Relaxed structures: P4/nmm BiOBr(001) on P4/nmm PbClF(001)

1 cell of BiOBr(001) on 1 of PbClF(001), with [010] along [100]; the film is strained by +4.1% and +4.1% in the plane and −5.8% along its normal. The learned potential PET-MAD placed the film on the substrate, for up to three pairs of terminations. DFT then relaxed up to 6 Å on each side of the interface, with the rest of the substrate held and the rest of the film rigid, and the same atoms of each slab alone.

The interface (6 Bi, 6 Br, 6 Cl, 6 F, 6 O and 6 Pb atoms), relaxed in r2SCAN+rVV10:
36
Lattice="4.0876 0 0 0 4.0876 0 0 0 56" pbc="T T F"
Cl 2.05 0.005 6.76
Pb 4.081 2.035 7.846
F 0.001 0.006 9.342
F 2.046 2.047 9.339
Pb 2.044 0.002 10.824
Cl 0 2.044 11.892
Cl 2.044 0 14.032
Pb 0 2.044 15.078
F 0 0 16.559
F 2.044 2.044 16.559
Pb 2.044 0 18.04
Cl 0 2.044 19.086
Cl 2.044 0 21.226
Pb 4.086 2.043 22.273
F 2.04 2.046 23.748
F 0.003 4.087 23.748
Pb 2.045 0.002 25.223
Cl 4.085 2.046 26.307
Br 2.039 4.086 28.579
Bi 4.05 2.037 30.02
O 2.025 2.04 31.199
O 4.07 4.084 31.2
Bi 2.002 4.081 32.378
Br 4.085 2.043 33.846
Br 2.042 0 36.223
Bi 4.084 2.042 37.692
O 2.041 2.043 38.874
O 4.086 4.085 38.872
Bi 2.039 4.085 40.055
Br 4.085 2.043 41.516
Br 2.042 0 43.894
Bi 4.059 2.037 45.355
O 2.029 2.046 46.534
O 4.074 4.083 46.533
Bi 2.013 4.076 47.706
Br 0.002 2.054 49.221

The strained slab of P4/nmm BiOBr(001) alone (6 Bi, 6 Br and 6 O atoms), relaxed in r2SCAN+rVV10:
18
Lattice="4.0876 0 0 0 4.0876 0 0 0 34.56" pbc="T T F"
Br 2.036 0.062 6.922
Bi 0.037 1.914 8.448
O 2.06 2.004 9.621
O 0.016 4.06 9.625
Bi 2.076 3.999 10.803
Br 0.003 2.041 12.263
Br 2.047 4.086 14.64
Bi 0.001 2.041 16.109
O 2.046 2.042 17.291
O 0.003 4.083 17.29
Bi 2.044 4.084 18.473
Br 0.003 2.041 19.934
Br 2.047 4.086 22.311
Bi 4.064 2.036 23.773
O 2.034 2.045 24.951
O 4.079 4.082 24.95
Bi 2.018 4.075 26.123
Br 0.007 2.053 27.638
